Relaxed surfaces of OsO2 (P42/mnm)

Miller indices refer to the conventional cell with roughly a = 4.5 Å, c = 3.2 Å. A slab's termination, or an adsorbate's site, needn't be the most stable one. Unless it was free, the lattice is the bulk crystal's, which may come from another functional.

A (210) slab (48 O and 24 Os atoms), relaxed in r2SCAN:
72
Lattice="6.3868 0 0 0 9.9868 0 0 0 26.3642" pbc="T T F"
O 0.638 1.087 6.667
Os 1.701 9.875 7.703
O 4.676 0.927 7.905
O 0.036 5.378 7.958
O 3.22 5.322 8.069
Os 6.298 1.869 8.191
Os 3.066 1.765 8.33
O 1.598 3.078 8.432
O 4.851 3.163 8.484
O 2.963 8.708 8.453
O 0.334 8.785 8.451
Os 1.607 5 9.035
Os 4.847 5.034 9.014
O 4.829 6.898 9.661
O 1.624 6.785 9.821
O 6.384 1.396 10.08
Os 0.047 8.009 10.133
O 3.193 1.343 10.164
O 3.232 4.604 10.244
Os 3.23 7.978 10.153
O 0.013 4.62 10.26
O 4.824 9.128 10.569
O 1.632 9.085 10.7
Os 1.598 0.964 11.254
Os 4.802 0.979 11.257
O 1.608 2.855 11.73
O 4.802 2.86 11.754
O 0.001 7.361 11.987
O 3.208 7.36 12.006
Os 0.014 4.012 12.091
Os 3.207 4.013 12.078
O 0 0.606 12.402
O 3.198 0.603 12.411
O 1.612 5.153 12.49
O 4.803 5.154 12.489
Os 1.601 6.983 13.16
Os 4.8 6.983 13.167
O 1.599 8.812 13.839
O 4.79 8.813 13.837
O 0.015 3.373 13.926
O 3.203 3.376 13.917
Os 0.001 9.953 14.237
Os 3.194 9.952 14.249
O 0.014 6.604 14.341
O 3.193 6.606 14.322
O 1.599 1.119 14.574
O 4.794 1.123 14.597
Os 1.599 3 15.071
Os 4.804 3.015 15.074
O 4.77 4.881 15.627
O 1.578 4.838 15.759
O 0.002 9.346 16.068
O 3.17 9.361 16.084
O 0.018 2.583 16.248
O 3.208 2.636 16.164
Os 3.171 5.988 16.174
Os 6.354 5.957 16.194
O 4.778 7.181 16.506
O 1.572 7.067 16.667
Os 1.554 8.931 17.314
Os 4.794 8.965 17.293
O 1.551 0.816 17.843
O 4.804 0.901 17.896
O 6.068 5.181 17.876
O 3.438 5.258 17.875
Os 3.336 2.214 17.998
Os 0.103 2.11 18.137
O 3.181 8.643 18.258
O 1.725 3.052 18.423
O 6.365 8.588 18.37
Os 4.7 4.091 18.624
O 5.763 2.892 19.661

A (210) slab (24 O and 12 Os atoms), relaxed in r2SCAN with the first 16 atoms held:
36
Lattice="3.1934 0 0 0 9.9868 0 0 0 26.8984" pbc="T T F"
O 1.597 2.845 11.185
O 0 7.374 11.417
Os 0 3.995 11.568
O 0 0.615 11.719
O 1.597 5.144 11.951
Os 1.597 6.991 12.567
O 1.597 8.837 13.182
O 0 3.379 13.414
Os 0 0 13.565
O 0 6.608 13.716
O 1.597 1.15 13.949
Os 1.597 2.996 14.564
O 1.597 4.842 15.179
O 0 9.371 15.412
Os 0 5.992 15.563
O 0 2.613 15.714
O 1.597 1.027 6.929
O 0 5.304 7.471
Os 0 1.89 7.584
O 1.597 3.123 7.948
Os 1.597 4.98 8.491
O 1.597 6.844 9.131
O 0 1.364 9.418
Os 0 7.946 9.625
O 0 4.603 9.733
O 1.597 9.128 9.917
Os 1.597 0.992 10.557
O 1.597 7.126 15.961
Os 1.597 8.958 16.63
O 1.597 0.852 17.224
O 0 5.389 17.393
Os 0 2.023 17.51
O 0 8.682 17.676
O 1.597 3.13 18.011
Os 1.597 4.948 18.613
O 0 4.957 19.684

A (110) slab (20 O and 10 Os atoms), relaxed in r2SCAN:
30
Lattice="3.1934 0 0 0 6.3162 0 0 0 29.4362" pbc="T T F"
O 0 0 7.237
Os 1.597 0 8.307
O 1.597 1.959 8.362
O 1.597 4.357 8.362
Os 0 3.158 8.49
O 0 0 9.608
O 0 3.158 10.372
Os 0 0 11.542
O 1.597 1.204 11.546
O 1.597 5.112 11.546
Os 1.597 3.158 11.567
O 0 3.158 12.775
O 0 0 13.497
Os 1.597 0 14.718
O 1.597 1.946 14.718
Os 0 3.158 14.718
O 1.597 4.37 14.718
O 0 0 15.94
O 0 3.158 16.661
Os 0 0 17.894
O 1.597 1.204 17.89
Os 1.597 3.158 17.869
O 1.597 5.112 17.89
O 0 3.158 19.064
O 0 0 19.828
Os 0 3.158 20.946
Os 1.597 0 21.129
O 1.597 1.959 21.074
O 1.597 4.357 21.074
O 0 0 22.199

A (101) slab (20 O and 10 Os atoms), relaxed in r2SCAN:
30
Lattice="4.4662 0 0 0 5.4905 0 0 0 26.3717" pbc="T T F"
O 3.559 0.256 7.3
O 3.141 3.001 7.3
Os 4.358 1.773 8.022
Os 2.341 4.518 8.022
O 1.346 0.697 8.802
O 0.887 3.442 8.802
O 3.617 2.101 9.806
O 3.082 4.846 9.806
Os 2.223 0.97 10.579
Os 0.011 3.715 10.579
O 1.381 2.604 11.394
O 0.852 5.349 11.394
O 3.087 1.198 12.388
O 3.612 3.943 12.388
Os 0 0.082 13.186
Os 2.233 2.827 13.186
O 0.854 1.711 13.984
O 1.379 4.456 13.984
O 3.614 0.305 14.977
O 3.086 3.05 14.977
Os 4.456 1.939 15.793
Os 2.244 4.684 15.793
O 1.384 0.808 16.565
O 0.849 3.553 16.565
O 3.579 2.212 17.57
O 3.12 4.957 17.57
Os 2.125 1.136 18.349
Os 0.108 3.881 18.349
O 1.325 2.653 19.072
O 0.908 5.398 19.072

A (211) slab (28 O and 14 Os atoms), relaxed in r2SCAN with the first 14 atoms held:
42
Lattice="5.4905 0 0 1.7757 6.8512 0 0 0 26.2339" pbc="T T F"
O 1.544 2.95 11.099
O 5.64 1.077 11.748
O 2.895 0.738 12.142
Os 5.409 2.998 12.27
Os 6.297 6.424 12.27
O 2.432 5.258 12.398
O 5.177 4.92 12.792
O 3.783 3.046 13.442
O 1.038 2.708 13.836
Os 2.664 1.542 13.964
Os 3.551 4.968 13.964
O 4.289 0.377 14.092
O 1.544 0.038 14.485
O 1.926 5.016 15.135
O 6.134 6.298 6.899
O 3.725 6.462 7.545
Os 0.271 0.157 7.703
O 5.368 4.119 8.357
O 2.84 3.61 8.804
Os 5.353 5.988 8.767
Os 4.492 2.606 8.853
O 0.612 1.389 9.119
O 3.375 1.043 9.407
O 3.829 5.963 10.107
O 6.521 5.626 10.388
Os 2.658 4.447 10.523
Os 1.799 1.045 10.612
O 4.245 3.252 10.737
O 4.687 4.667 15.521
Os 5.391 0.08 15.68
Os 6.34 3.482 15.702
O 2.465 2.292 15.782
O 5.085 1.998 16.036
O 3.76 0.141 16.866
O 2.809 6.589 17.116
Os 4.306 5.527 17.256
Os 3.645 2.072 17.415
O 6.007 4.485 17.434
O 3.244 3.998 17.84
Os 1.41 3.003 18.238
O 5.27 2.234 18.511
O 2.552 1.837 19.078
